Relaxed structures from a DFT study of interstitial H in amorphous InGaZnO4 (cooled at 3 K/ps)

They can include metastable forms and reference structures, such as a clean host or a free molecule. Learned potentials proposed many of the starting structures, and made any amorphous part.

A periodic cell (Ga24HIn24O96Zn24, charge -1), relaxed in r2SCAN:
169
Lattice="12.7998 0 0 0 12.7998 0 0 0 12.7998" pbc="T T T"
In 1.543 2.407 0.101
O 7.019 11.37 0.074
O 4.101 6.435 0.272
O 6.411 8.703 0.361
O 1.629 11.838 0.359
O 9.623 10.409 0.625
O 11.518 12.292 0.749
In 9.822 6.451 0.801
O 4.555 3.506 0.878
O 1.84 4.656 0.874
Ga 3.482 8.078 0.939
O 11.336 7.737 0.958
O 1.667 8.081 1.071
O 12.527 1.984 1.17
O 9.023 4.555 1.22
O 11.769 4.871 1.161
O 4.575 10.803 1.228
In 3.313 12.533 1.304
Ga 3.641 5.015 1.357
O 5.241 0.578 1.487
O 12.603 9.809 1.504
Ga 0.241 11.561 1.52
Zn 9.565 12.309 1.66
O 2.421 1.564 1.832
O 6.478 6.182 1.771
Ga 6.267 11.768 1.763
In 10.738 3.17 1.86
O 9.716 1.402 1.995
Ga 5.219 2.302 2.106
Ga 0.505 5.077 2.181
Ga 7.522 4.781 2.266
Zn 6.777 8.331 2.342
In 10.543 9.235 2.291
O 6.936 3.007 2.424
O 8.83 7.896 2.395
O 4.336 8.185 2.575
O 7.689 12.662 2.601
Ga 0.761 8.59 2.667
O 6.443 10.349 3.047
In 0.771 1.456 3.137
O 0.503 6.66 3.1
O 3.47 5.183 3.16
O 10.066 11.109 3.216
O 0.381 12.093 3.278
O 0.615 3.703 3.437
In 4.26 10.09 3.442
O 3.286 11.954 3.508
In 8.433 1.76 3.599
O 4.552 2.572 3.791
O 11.981 8.802 3.846
O 2.014 9.442 3.821
O 10.065 3.311 3.972
O 7.805 5.095 4.056
In 4.639 6.639 4.09
In 8.101 11.286 4.117
Zn 2.636 3.603 4.153
Zn 8.443 7.08 4.225
O 6.452 7.707 4.333
Zn 3.917 0.783 4.423
Zn 6.147 3.774 4.397
O 10.355 6.34 4.394
Ga 11.985 7.05 4.419
O 11.997 1.342 4.501
In 11.165 12.265 4.602
O 2.171 1.691 4.773
Zn 11.915 3.162 4.858
O 9.076 0.23 5.003
In 1.593 11.32 5.008
O 7.217 2.423 5.2
In 9.472 4.724 5.424
O 8.245 9.691 5.359
O 5.336 5.145 5.462
Zn 1.839 8.297 5.458
O 5.493 0.027 5.562
O 4.731 10.059 5.555
O 3.405 7.247 5.726
O 0.377 7.035 5.839
O 2.171 4.181 6.048
H 10.241 11.073 5.998
In 6.429 8.933 6.053
O 12.52 11.604 6.052
O 11.963 4.491 6.191
Ga 5.98 1.638 6.338
O 8.452 6.473 6.335
Ga 0.816 5.348 6.417
O 2.84 12.381 6.447
Zn 4.056 4.282 6.619
O 1.515 9.798 6.607
Ga 4.508 11.602 6.572
Zn 6.648 5.863 6.697
Zn 8.672 0.527 6.845
O 4.358 2.397 6.803
In 2.308 1.679 6.882
Ga 9.197 10.153 6.937
Zn 12.309 9.77 7.024
O 9.505 4.029 7.47
Ga 3.864 7.275 7.482
O 5.695 7.513 7.463
O 10.523 8.993 7.494
Zn 9.675 7.267 7.622
O 7.195 1.477 7.683
Zn 12.096 12.675 7.661
O 8.493 11.633 7.828
O 0.506 1.29 7.859
O 7.581 9.293 7.863
O 10.183 0.963 8.113
Zn 11.535 4.765 8.112
O 3.836 5.509 8.13
O 6.425 4.813 8.332
O 0.716 5.581 8.295
O 5.006 11.11 8.291
Zn 1.94 9.869 8.543
Ga 9.916 2.653 8.679
Zn 8.245 4.849 8.787
O 3.138 8.285 8.819
O 10.965 6.413 8.876
O 0.156 9.056 8.863
Zn 6.897 10.967 8.915
O 11.41 11.379 8.885
O 2.34 2.816 8.968
Zn 2.221 4.773 9.068
O 8.468 6.75 9.322
Zn 12.786 7.175 9.348
In 6.781 7.989 9.292
O 4.603 0.84 9.365
O 11.452 3.316 9.433
In 6.652 1.835 9.591
Ga 5.065 5.119 9.569
In 9.56 12.233 9.587
In 0.393 2.229 9.717
Ga 4.067 11.905 9.713
Ga 11.495 9.755 9.832
O 2.317 11.361 9.782
O 8.502 3.077 9.858
Ga 3.619 2.17 10.138
O 7.427 12.559 10.077
O 5.091 3.345 10.182
O 5.482 6.77 10.463
Ga 9.928 6.862 10.525
O 3.215 5.328 10.642
O 6.622 9.634 10.615
In 3.324 7.457 10.728
O 9.713 10.308 10.676
O 11.296 8.098 10.824
O 1.157 7.164 11.148
Zn 1.111 11.868 11.247
O 0.225 0.918 11.343
O 0.672 3.73 11.356
O 4.885 11.703 11.376
O 10.246 0.063 11.464
O 12.411 10.441 11.47
O 10.176 5.347 11.583
Ga 6.504 12.669 11.684
O 3.065 1.667 11.757
O 6.679 1.697 11.767
Zn 1.627 5.385 11.84
In 8.742 3.696 11.908
Zn 11.723 4.253 11.901
O 6.937 4.678 11.936
O 8.601 7.412 12.025
Zn 5.589 3.277 12.123
O 3.784 8.954 12.096
In 8.213 9.512 12.105
Ga 10.764 11.172 12.133
Ga 5.293 10.065 12.3
O 10.525 2.725 12.39
Ga 11.493 1.1 12.485
In 6.38 6.63 12.509
In 12.798 8.469 12.455

A periodic cell (Ga24HIn24O96Zn24, charge -1), relaxed in HSE06:
169
Lattice="12.7998 0 0 0 12.7998 0 0 0 12.7998" pbc="T T T"
In 1.532 2.399 0.106
O 7.004 11.367 0.072
O 4.109 6.425 0.292
O 6.416 8.704 0.346
O 1.631 11.845 0.377
O 9.617 10.407 0.618
In 9.787 6.489 0.801
O 11.511 12.3 0.751
O 4.577 3.507 0.883
O 1.851 4.65 0.883
O 11.326 7.737 0.948
Ga 3.476 8.061 0.948
O 1.664 8.095 1.073
O 12.518 1.986 1.165
O 9.04 4.581 1.219
O 11.78 4.848 1.185
O 4.568 10.808 1.231
Ga 3.65 5.002 1.365
In 3.298 12.522 1.353
O 5.22 0.57 1.526
O 12.598 9.81 1.5
Ga 0.232 11.562 1.519
O 6.528 6.2 1.745
Zn 9.571 12.327 1.666
O 2.397 1.552 1.833
Ga 6.265 11.774 1.76
In 10.724 3.17 1.863
O 9.695 1.423 2.007
Ga 5.221 2.302 2.112
Ga 0.517 5.063 2.186
Ga 7.534 4.781 2.257
Zn 6.783 8.326 2.336
In 10.548 9.245 2.277
O 6.932 3.017 2.436
O 8.845 7.907 2.398
O 4.323 8.19 2.587
O 7.691 12.661 2.594
Ga 0.755 8.591 2.665
O 6.44 10.357 3.038
In 0.765 1.452 3.142
O 0.495 6.654 3.084
O 3.492 5.191 3.162
O 10.073 11.116 3.213
O 0.391 12.096 3.272
O 0.625 3.692 3.438
In 4.272 10.089 3.443
O 3.287 11.937 3.517
In 8.426 1.763 3.612
O 4.538 2.571 3.786
O 11.97 8.787 3.821
O 1.998 9.443 3.824
O 10.059 3.317 3.979
O 7.809 5.09 4.047
In 4.623 6.651 4.109
In 8.108 11.291 4.096
Zn 2.634 3.599 4.158
Zn 8.444 7.064 4.219
O 6.445 7.702 4.337
Zn 3.904 0.782 4.429
Zn 6.141 3.775 4.391
O 10.357 6.335 4.417
Ga 11.983 7.044 4.402
O 11.978 1.339 4.475
In 11.15 12.273 4.607
O 2.154 1.682 4.789
Zn 11.913 3.162 4.847
O 9.056 0.232 5.001
In 1.578 11.308 5.005
O 7.195 2.415 5.196
In 9.467 4.723 5.423
O 8.219 9.725 5.353
O 5.328 5.146 5.456
Zn 1.83 8.299 5.46
O 4.747 10.062 5.545
O 5.473 0.035 5.568
O 3.413 7.274 5.737
O 0.378 7.022 5.814
O 2.178 4.208 6.035
In 6.428 8.933 6.045
H 10.221 11.113 5.996
O 12.512 11.616 6.039
O 11.977 4.476 6.197
Ga 5.967 1.636 6.344
O 8.45 6.448 6.339
Ga 0.814 5.348 6.413
O 2.832 12.359 6.434
Zn 4.052 4.277 6.62
O 1.492 9.801 6.604
Ga 4.504 11.596 6.561
Zn 6.634 5.871 6.691
O 4.34 2.387 6.801
Zn 8.66 0.509 6.857
In 2.31 1.645 6.887
Ga 9.183 10.15 6.925
Zn 12.289 9.776 7.022
O 10.511 8.98 7.41
O 9.511 4.015 7.46
Ga 3.872 7.278 7.489
O 5.697 7.526 7.464
Zn 9.681 7.262 7.615
O 7.178 1.477 7.689
Zn 12.099 12.672 7.663
O 7.579 9.278 7.842
O 8.498 11.616 7.842
O 0.544 1.256 7.899
O 10.17 0.955 8.121
Zn 11.548 4.761 8.115
O 3.848 5.515 8.129
O 6.43 4.835 8.335
O 0.724 5.593 8.287
O 5.005 11.125 8.281
Zn 1.93 9.864 8.541
Ga 9.919 2.648 8.677
Zn 8.252 4.846 8.764
O 3.138 8.282 8.822
O 10.967 6.41 8.876
O 0.145 9.06 8.865
Zn 6.897 10.951 8.917
O 11.405 11.363 8.88
O 2.339 2.825 8.978
Zn 2.231 4.78 9.055
O 8.48 6.75 9.325
In 6.8 7.979 9.282
O 4.6 0.841 9.387
O 11.469 3.291 9.4
Zn 12.785 7.179 9.352
In 6.656 1.825 9.599
Ga 5.071 5.128 9.567
In 9.569 12.22 9.587
In 0.407 2.236 9.731
Ga 4.066 11.903 9.705
O 2.321 11.358 9.786
O 8.51 3.079 9.859
Ga 11.519 9.769 9.862
Ga 3.624 2.185 10.141
O 7.441 12.553 10.073
O 5.097 3.357 10.179
O 5.494 6.774 10.463
Ga 9.942 6.865 10.52
O 3.22 5.356 10.631
O 6.661 9.617 10.592
In 3.323 7.469 10.723
O 9.728 10.311 10.686
O 11.304 8.101 10.822
O 1.163 7.17 11.164
O 0.223 0.924 11.341
Zn 1.126 11.873 11.262
O 0.668 3.736 11.37
O 4.897 11.665 11.352
O 10.261 0.059 11.454
O 12.415 10.44 11.491
O 10.195 5.365 11.591
O 6.64 1.665 11.748
Ga 6.497 12.643 11.661
O 3.046 1.7 11.75
Zn 1.652 5.379 11.843
In 8.774 3.743 11.886
Zn 11.736 4.262 11.976
O 6.958 4.679 11.952
O 8.603 7.422 12.021
Zn 5.61 3.276 12.121
O 3.795 8.931 12.107
In 8.213 9.516 12.094
Ga 10.762 11.176 12.139
Ga 5.284 10.063 12.326
O 10.514 2.728 12.393
Ga 11.492 1.107 12.478
In 6.378 6.633 12.499
In 12.796 8.459 12.462

A periodic cell (Ga24HIn24O96Zn24, charge -1), relaxed in r2SCAN:
169
Lattice="12.7998 0 0 0 12.7998 0 0 0 12.7998" pbc="T T T"
O 7.019 11.433 0.035
In 1.656 2.553 0.165
O 6.408 8.813 0.334
O 4.346 6.396 0.435
O 1.651 11.696 0.368
O 11.599 7.128 0.588
O 9.61 10.491 0.599
O 11.557 12.282 0.74
O 4.51 3.328 0.836
O 2.084 4.66 0.858
H 11.918 6.205 0.873
Ga 3.528 7.997 0.935
In 9.54 6.862 1.052
O 1.716 8.074 1.076
O 12.619 1.972 1.165
O 12.144 4.77 1.181
O 4.568 10.823 1.21
In 3.32 12.574 1.214
O 9.184 4.713 1.311
O 12.473 9.67 1.448
O 5.265 0.567 1.502
Ga 0.227 11.449 1.48
Ga 3.959 4.933 1.583
Zn 9.576 12.313 1.64
O 7.464 6.746 1.674
Ga 6.287 11.802 1.731
O 2.456 1.553 1.835
In 10.849 3.25 1.907
Ga 5.438 2.31 2.075
O 7.203 2.943 2.194
Ga 7.49 4.884 2.269
Ga 0.88 5.081 2.291
O 10.102 1.271 2.365
Zn 6.508 8.445 2.363
In 10.451 9.224 2.445
O 7.743 12.722 2.545
O 4.407 8.198 2.583
O 5.581 5.128 2.676
Ga 0.756 8.556 2.656
O 6.429 10.408 3.046
In 0.828 1.472 3.117
O 0.397 6.691 3.071
O 3.004 5.27 3.204
O 0.315 12.093 3.217
O 10.032 11.126 3.274
In 4.156 10.139 3.4
O 0.645 3.673 3.483
O 3.212 11.993 3.471
In 8.494 1.845 3.59
O 4.657 2.568 3.723
O 2.009 9.469 3.766
O 12.048 8.87 3.905
O 10.182 3.346 4.037
O 7.896 5.054 4.097
In 4.606 6.518 4.069
In 8.057 11.392 4.123
Zn 2.647 3.596 4.22
Zn 3.966 0.811 4.282
Zn 6.121 3.892 4.348
O 6.485 7.736 4.329
In 11.147 12.538 4.346
Ga 11.95 7.11 4.447
O 10.256 6.508 4.47
Zn 8.295 6.991 4.453
O 12.277 1.378 4.729
O 2.272 1.713 4.75
Zn 12.018 3.213 4.893
In 1.46 11.363 4.968
O 9.116 0.244 5.056
O 7.188 2.46 5.123
Zn 1.836 8.338 5.425
O 8.197 9.832 5.407
O 5.47 0.043 5.52
In 9.552 4.74 5.482
O 4.666 10.097 5.508
O 5.301 5.159 5.575
O 3.418 7.305 5.685
O 0.395 7.053 5.829
O 12.188 11.583 5.943
In 6.335 8.979 6.022
O 2.122 4.153 6.129
O 11.913 4.583 6.209
Ga 5.967 1.671 6.272
O 8.41 6.449 6.432
O 2.738 12.359 6.444
Ga 0.805 5.38 6.453
O 1.406 9.867 6.523
Ga 4.438 11.649 6.516
Zn 4.018 4.259 6.687
O 4.349 2.387 6.81
Zn 6.613 5.827 6.81
Zn 8.681 0.634 6.872
In 2.296 1.679 6.859
Zn 12.228 9.799 6.937
Ga 8.996 10.064 7.068
O 10.447 9.024 7.243
Ga 3.861 7.277 7.443
O 5.691 7.54 7.462
O 9.516 4.078 7.55
Zn 9.719 7.253 7.619
Zn 12.057 12.727 7.555
O 7.162 1.531 7.654
O 8.589 11.677 7.774
O 0.523 1.277 7.871
O 7.443 9.377 7.879
O 10.167 1.042 8.15
Zn 11.557 4.801 8.183
O 3.829 5.542 8.156
O 4.975 11.168 8.233
O 0.737 5.615 8.324
O 6.445 4.839 8.472
Zn 1.894 9.943 8.457
O 3.11 8.349 8.726
Ga 9.928 2.717 8.779
O 0.125 9.102 8.778
O 11.409 11.414 8.824
Zn 8.285 4.918 8.887
O 11.007 6.5 8.851
Zn 6.844 11.054 8.915
O 2.369 2.828 9.006
Zn 2.214 4.773 9.123
O 8.517 6.843 9.332
Zn 0.019 7.232 9.328
In 6.782 8.003 9.307
O 4.627 0.869 9.382
O 11.509 3.332 9.457
In 6.661 1.924 9.577
Ga 5.026 5.155 9.638
In 9.595 12.297 9.589
In 0.434 2.223 9.743
Ga 4.044 11.941 9.671
Ga 11.558 9.846 9.838
O 2.308 11.372 9.754
O 8.51 3.136 9.954
O 7.439 12.589 10.026
Ga 3.625 2.157 10.199
O 5.066 3.377 10.249
O 5.498 6.824 10.494
Ga 9.987 6.923 10.574
In 3.325 7.542 10.628
O 6.608 9.686 10.575
O 9.737 10.371 10.638
O 3.259 5.41 10.654
O 11.349 8.184 10.797
O 1.218 7.195 11.104
O 0.183 0.884 11.299
O 4.861 11.712 11.34
Zn 1.147 11.932 11.252
O 0.741 3.771 11.362
O 10.228 5.309 11.425
O 10.244 0.124 11.491
O 12.441 10.49 11.461
Ga 6.479 12.696 11.625
O 2.95 1.517 11.73
O 6.65 1.701 11.727
Zn 1.719 5.433 11.907
In 8.827 3.849 12.028
Zn 11.784 4.311 11.961
O 8.676 7.551 11.973
In 8.2 9.646 12.048
O 3.792 8.913 12.102
Ga 10.775 11.223 12.12
Zn 5.659 3.316 12.158
O 6.967 4.747 12.159
Ga 5.247 10.099 12.286
In 0.069 8.48 12.392
Ga 11.557 1.13 12.519
O 10.549 2.753 12.533
In 6.436 6.741 12.533

A periodic cell (Ga24HIn24O96Zn24, charge -1), relaxed in HSE06:
169
Lattice="12.7998 0 0 0 12.7998 0 0 0 12.7998" pbc="T T T"
O 6.999 11.429 0.041
In 1.646 2.552 0.168
O 6.412 8.809 0.319
O 4.346 6.395 0.448
O 1.65 11.71 0.39
O 11.583 7.117 0.564
O 9.598 10.502 0.595
O 11.553 12.29 0.745
O 4.523 3.335 0.844
O 2.078 4.653 0.866
H 11.902 6.211 0.866
Ga 3.527 7.994 0.942
In 9.525 6.893 1.072
O 1.719 8.097 1.074
O 12.609 1.979 1.153
O 12.122 4.762 1.192
O 4.561 10.821 1.219
O 9.174 4.737 1.299
In 3.301 12.55 1.289
O 12.471 9.669 1.444
Ga 0.216 11.448 1.482
O 5.24 0.559 1.554
Ga 3.963 4.934 1.594
Zn 9.571 12.334 1.637
O 7.45 6.749 1.666
Ga 6.279 11.806 1.737
O 2.429 1.539 1.832
In 10.813 3.259 1.887
Ga 5.421 2.311 2.091
O 7.181 2.95 2.227
O 10.034 1.324 2.3
Ga 7.488 4.888 2.271
Ga 0.862 5.071 2.28
Zn 6.5 8.444 2.361
In 10.463 9.236 2.435
O 4.405 8.201 2.588
O 7.736 12.713 2.554
O 5.586 5.136 2.683
Ga 0.76 8.557 2.653
O 0.392 6.689 3.045
O 6.426 10.409 3.043
In 0.807 1.47 3.106
O 3.02 5.278 3.206
O 0.323 12.079 3.225
O 10.043 11.131 3.271
In 4.165 10.127 3.415
O 0.654 3.67 3.477
O 3.219 11.971 3.486
In 8.488 1.846 3.595
O 4.627 2.575 3.729
O 2.009 9.463 3.77
O 12.046 8.86 3.885
O 10.17 3.357 4.03
O 7.906 5.05 4.094
In 4.61 6.509 4.076
In 8.067 11.389 4.107
Zn 2.642 3.589 4.212
Zn 3.947 0.813 4.305
Zn 6.124 3.886 4.339
O 6.484 7.733 4.341
Ga 11.955 7.102 4.427
In 11.155 12.499 4.379
O 10.267 6.504 4.487
Zn 8.293 6.976 4.465
O 12.226 1.377 4.665
O 2.236 1.697 4.753
Zn 12.009 3.219 4.864
In 1.465 11.347 4.97
O 9.123 0.233 5.054
O 7.174 2.439 5.118
Zn 1.841 8.33 5.429
O 8.176 9.859 5.407
O 5.452 0.05 5.529
In 9.56 4.741 5.48
O 4.683 10.101 5.508
O 5.304 5.152 5.572
O 3.442 7.321 5.691
O 0.408 7.03 5.793
In 6.335 8.977 6.02
O 12.208 11.596 5.96
O 2.13 4.159 6.118
O 11.925 4.566 6.208
Ga 5.958 1.667 6.28
Ga 0.805 5.37 6.444
O 8.421 6.43 6.437
O 2.739 12.349 6.426
O 1.403 9.862 6.522
Ga 4.438 11.646 6.516
Zn 4.019 4.255 6.685
In 2.294 1.666 6.85
O 4.334 2.376 6.803
Zn 6.609 5.833 6.807
Zn 8.675 0.621 6.88
Zn 12.225 9.808 6.957
Ga 8.984 10.064 7.062
O 10.437 9.031 7.205
Ga 3.876 7.278 7.448
O 9.527 4.068 7.542
O 5.7 7.55 7.466
Zn 9.729 7.261 7.616
Zn 12.069 12.731 7.587
O 7.15 1.53 7.66
O 8.595 11.667 7.788
O 0.558 1.262 7.893
O 7.44 9.367 7.863
O 10.155 1.035 8.165
Zn 11.568 4.803 8.181
O 3.848 5.545 8.153
O 4.974 11.186 8.232
O 0.748 5.629 8.308
O 6.46 4.869 8.479
Zn 1.899 9.934 8.465
O 3.12 8.34 8.733
Ga 9.934 2.715 8.78
O 11.013 6.502 8.844
O 0.123 9.111 8.787
O 11.407 11.405 8.832
Zn 8.302 4.922 8.872
Zn 6.846 11.041 8.922
O 2.368 2.846 9.003
Zn 2.227 4.788 9.105
O 8.531 6.855 9.336
Zn 0.019 7.237 9.328
In 6.799 7.997 9.304
O 4.628 0.874 9.403
O 11.532 3.31 9.421
In 6.67 1.913 9.585
Ga 5.04 5.167 9.638
In 9.6 12.288 9.597
Ga 4.043 11.947 9.672
In 0.456 2.23 9.754
O 2.313 11.375 9.76
Ga 11.571 9.854 9.862
O 8.514 3.133 9.951
O 7.451 12.585 10.027
Ga 3.632 2.182 10.186
O 5.079 3.389 10.242
O 5.51 6.832 10.496
O 3.268 5.433 10.642
Ga 9.996 6.929 10.577
In 3.328 7.55 10.63
O 6.655 9.674 10.559
O 9.752 10.371 10.651
O 11.362 8.183 10.793
O 1.231 7.203 11.117
O 0.167 0.885 11.286
O 4.879 11.682 11.32
Zn 1.154 11.94 11.268
O 0.737 3.778 11.369
O 10.236 5.298 11.381
O 10.248 0.119 11.49
O 12.442 10.485 11.483
Ga 6.478 12.676 11.611
O 2.918 1.566 11.701
O 6.622 1.679 11.716
Zn 1.741 5.422 11.902
In 8.836 3.882 12.009
Zn 11.782 4.308 11.977
O 8.695 7.556 11.984
In 8.206 9.64 12.047
O 3.807 8.898 12.108
Ga 10.774 11.227 12.129
Zn 5.668 3.312 12.158
O 6.973 4.752 12.165
Ga 5.245 10.101 12.31
In 0.067 8.466 12.396
Ga 11.549 1.138 12.513
O 10.535 2.761 12.516
In 6.427 6.739 12.537

A periodic cell (Ga24HIn24O96Zn24, charge -1), relaxed in r2SCAN:
169
Lattice="12.7998 0 0 0 12.7998 0 0 0 12.7998" pbc="T T T"
O 7.098 11.483 0.063
In 1.634 2.584 0.171
O 6.404 8.824 0.345
O 4.31 6.417 0.398
O 1.667 11.725 0.373
In 9.501 6.532 0.598
O 9.646 10.399 0.639
O 4.466 3.325 0.822
O 11.579 12.287 0.765
O 2.049 4.661 0.855
Ga 3.501 8.019 0.943
O 11.244 7.502 1.013
O 1.687 8.018 1.11
O 12.583 2.052 1.162
O 9.133 4.518 1.239
O 4.6 10.827 1.208
In 3.332 12.557 1.254
O 12.139 4.943 1.394
H 11.794 5.867 1.412
O 5.277 0.578 1.463
Ga 3.953 4.954 1.544
O 12.549 9.715 1.513
Ga 0.263 11.477 1.51
O 7.58 6.711 1.563
Zn 9.583 12.31 1.642
Ga 6.3 11.805 1.744
O 2.432 1.543 1.816
In 10.843 3.263 1.846
Ga 5.385 2.311 2.073
O 9.978 1.354 2.155
O 7.131 2.949 2.215
Ga 7.469 4.877 2.221
Ga 1.039 5.14 2.421
Zn 6.586 8.456 2.35
In 10.508 9.168 2.411
O 5.568 5.181 2.62
O 4.413 8.204 2.57
O 7.74 12.714 2.581
Ga 0.793 8.587 2.71
In 0.835 1.477 3.132
O 6.442 10.41 3.061
O 2.993 5.27 3.174
O 0.494 6.729 3.185
O 10.084 11.138 3.251
O 0.367 12.102 3.256
In 4.207 10.133 3.43
O 0.707 3.664 3.502
O 3.265 11.993 3.475
In 8.493 1.83 3.553
O 4.613 2.591 3.727
O 2.048 9.488 3.814
O 12.054 8.878 3.938
O 10.18 3.337 3.989
O 7.895 5.093 4.026
In 4.617 6.546 4.052
In 8.118 11.348 4.109
Zn 2.706 3.554 4.234
Zn 3.984 0.802 4.327
Zn 6.139 3.905 4.31
Zn 8.364 7.052 4.339
O 6.499 7.746 4.298
O 10.301 6.491 4.446
In 11.191 12.465 4.409
Ga 11.979 7.122 4.495
O 12.223 1.386 4.676
O 2.267 1.67 4.776
Zn 12.014 3.229 4.848
O 9.149 0.24 5.045
In 1.508 11.364 5.008
O 7.202 2.481 5.1
In 9.518 4.735 5.406
O 8.229 9.83 5.445
O 5.479 0.058 5.544
O 5.306 5.165 5.534
Zn 1.854 8.342 5.461
O 4.69 10.101 5.545
O 3.427 7.296 5.693
O 0.394 7.085 5.909
In 6.368 8.97 6.018
O 12.231 11.563 5.999
O 2.163 4.166 6.116
O 11.962 4.584 6.172
Ga 6.001 1.69 6.266
O 8.414 6.444 6.349
Ga 0.845 5.387 6.45
O 2.766 12.362 6.482
O 1.434 9.866 6.57
Ga 4.468 11.654 6.553
Zn 4.057 4.274 6.691
O 4.381 2.398 6.816
Zn 6.618 5.854 6.765
Zn 8.717 0.606 6.864
In 2.319 1.687 6.878
Zn 12.259 9.752 6.962
Ga 9.007 10.062 7.113
O 10.461 9.018 7.289
O 9.541 4.07 7.501
Zn 9.715 7.236 7.538
Ga 3.868 7.295 7.455
O 5.7 7.544 7.464
O 7.208 1.539 7.639
Zn 12.084 12.693 7.611
O 8.617 11.682 7.817
O 0.521 1.283 7.868
O 7.439 9.397 7.91
Zn 11.55 4.795 8.092
O 10.201 1.031 8.167
O 3.813 5.553 8.157
O 0.711 5.597 8.33
O 4.986 11.194 8.278
O 6.406 4.806 8.405
Zn 1.902 9.939 8.505
Ga 9.924 2.712 8.732
Zn 8.245 4.887 8.8
O 10.98 6.465 8.835
O 3.102 8.338 8.757
O 0.122 9.082 8.822
Zn 6.849 11.072 8.95
O 11.436 11.418 8.901
O 2.37 2.839 8.961
Zn 2.2 4.784 9.126
O 8.471 6.813 9.201
In 6.769 8.025 9.329
O 4.642 0.893 9.406
Zn 0.001 7.211 9.354
O 11.5 3.356 9.475
In 6.652 1.919 9.551
Ga 5.02 5.167 9.611
In 9.612 12.3 9.63
In 0.469 2.182 9.745
Ga 4.059 11.963 9.719
O 2.324 11.379 9.79
O 8.513 3.141 9.902
Ga 11.554 9.821 9.883
O 7.441 12.629 10.046
Ga 3.621 2.198 10.171
O 5.075 3.393 10.242
Ga 9.91 6.924 10.44
O 5.47 6.822 10.473
O 6.565 9.716 10.6
O 3.218 5.402 10.668
In 3.268 7.529 10.665
O 9.732 10.362 10.66
O 11.297 8.124 10.823
O 1.137 7.187 11.162
O 0.137 0.849 11.286
O 0.678 3.776 11.335
Zn 1.128 11.897 11.274
Zn 11.603 4.176 11.407
O 4.896 11.777 11.387
O 10.1 5.383 11.518
O 12.423 10.436 11.512
O 10.197 0.093 11.563
O 2.877 1.583 11.67
Ga 6.534 12.753 11.677
O 6.77 1.787 11.753
O 8.537 7.571 11.777
Zn 1.638 5.43 11.918
In 8.687 3.611 12.028
O 3.772 8.93 12.107
In 8.188 9.661 12.064
Zn 5.617 3.339 12.152
O 6.948 4.749 12.152
Ga 10.783 11.195 12.166
Ga 5.237 10.109 12.277
O 10.575 2.766 12.396
Ga 11.538 1.122 12.532
In 6.384 6.755 12.504
In 12.724 8.398 12.509
